Relaxed surfaces of BaThB2O6 (R-3)

Miller indices refer to the conventional cell with roughly a = 5.5 Å, c = 16.9 Å. A slab's termination, or an adsorbate's site, needn't be the most stable one. Unless it was free, the lattice is the bulk crystal's, which may come from another functional.

A (10-17) slab (20 B, 10 Ba, 60 O and 10 Th atoms), relaxed in r2SCAN with the first 38 atoms held:
100
Lattice="10.6327 0 0 -2.6582 12.3743 0 0 0 27.2249" pbc="T T F"
O 0.468 2.967 11.505
O 5.784 2.967 11.505
B 2.658 10.151 11.789
B 7.974 10.151 11.789
O -1.302 10.36 11.914
O 4.014 10.36 11.914
O 1.77 11.063 12.316
O 7.086 11.063 12.316
Ba 0 7.994 12.47
Ba 5.316 7.994 12.47
O 3.546 4.925 12.624
O 8.863 4.925 12.624
O 1.302 5.629 13.026
O 6.619 5.629 13.026
B 2.658 5.837 13.151
B 7.974 5.837 13.151
O 2.19 0.647 13.435
O 7.507 0.647 13.435
Th 0 3.805 13.612
Th 5.316 3.805 13.612
O 3.126 6.964 13.79
O 8.442 6.964 13.79
B 2.658 1.774 14.074
B 7.974 1.774 14.074
O 4.014 1.982 14.199
O 9.33 1.982 14.199
O 1.77 2.685 14.601
O 7.086 2.685 14.601
Ba 2.658 11.991 14.755
Ba 7.974 11.991 14.755
O 0.888 8.923 14.909
O 6.204 8.923 14.909
O -1.356 9.626 15.311
O 3.961 9.626 15.311
B 0 9.834 15.436
B 5.316 9.834 15.436
O -0.468 4.644 15.72
O 4.849 4.644 15.72
O 1.153 9.509 8.113
O -1.249 9.574 8.072
O 6.624 9.346 8.153
Ba 8.025 11.745 8.295
B -0.017 10.099 8.454
O 4.274 9.309 8.677
B 5.486 9.916 8.702
O 9.357 5.876 8.868
O 1.21 5.994 9
O 5.234 4.699 9.215
Th 8.129 7.96 9.151
Th 2.474 8.095 9.166
O -0.087 11.271 9.189
B -0.069 6.421 9.252
O 5.694 11.165 9.291
B 5.253 5.962 9.66
O 6.483 6.61 9.892
O -0.189 7.642 9.941
O 4.073 6.643 10.005
Ba 2.838 4.12 10.2
Ba 7.722 4.066 10.157
O 0.829 0.919 10.316
O 6.148 0.899 10.425
O 9.236 1.7 10.634
O 3.909 1.686 10.793
B -0.039 1.873 10.831
B 5.278 1.834 10.893
O 7.57 9.011 11.113
O 2.205 8.984 11.205
Th 0.012 12.191 11.296
Th 5.253 12.206 11.296
Th 2.646 7.794 15.929
Th 8.038 7.78 15.929
O 0.453 11.001 16.02
O 5.721 10.974 16.112
B 0.038 5.777 16.332
B 5.355 5.738 16.394
O 1.408 5.925 16.432
O 6.713 5.911 16.59
O -0.832 6.712 16.8
O 4.487 6.692 16.909
Ba 2.479 3.49 17.025
Ba 8.227 3.545 17.067
O 1.243 0.968 17.22
O 9.466 1.001 17.332
O 2.847 12.343 17.284
B 0.063 1.649 17.565
O 7.597 8.821 17.934
B 5.385 1.19 17.973
O 0.082 2.912 18.01
O 2.746 8.714 18.036
Th 0.184 11.891 18.059
Th 5.162 12.025 18.074
O 4.107 1.616 18.225
O 6.592 1.735 18.357
B 7.805 10.069 18.523
O -1.616 10.676 18.548
B 2.675 9.886 18.771
Ba 5.266 8.24 18.93
O 1.505 10.477 19.112
O 6.667 10.64 19.071
O 3.907 10.411 19.153
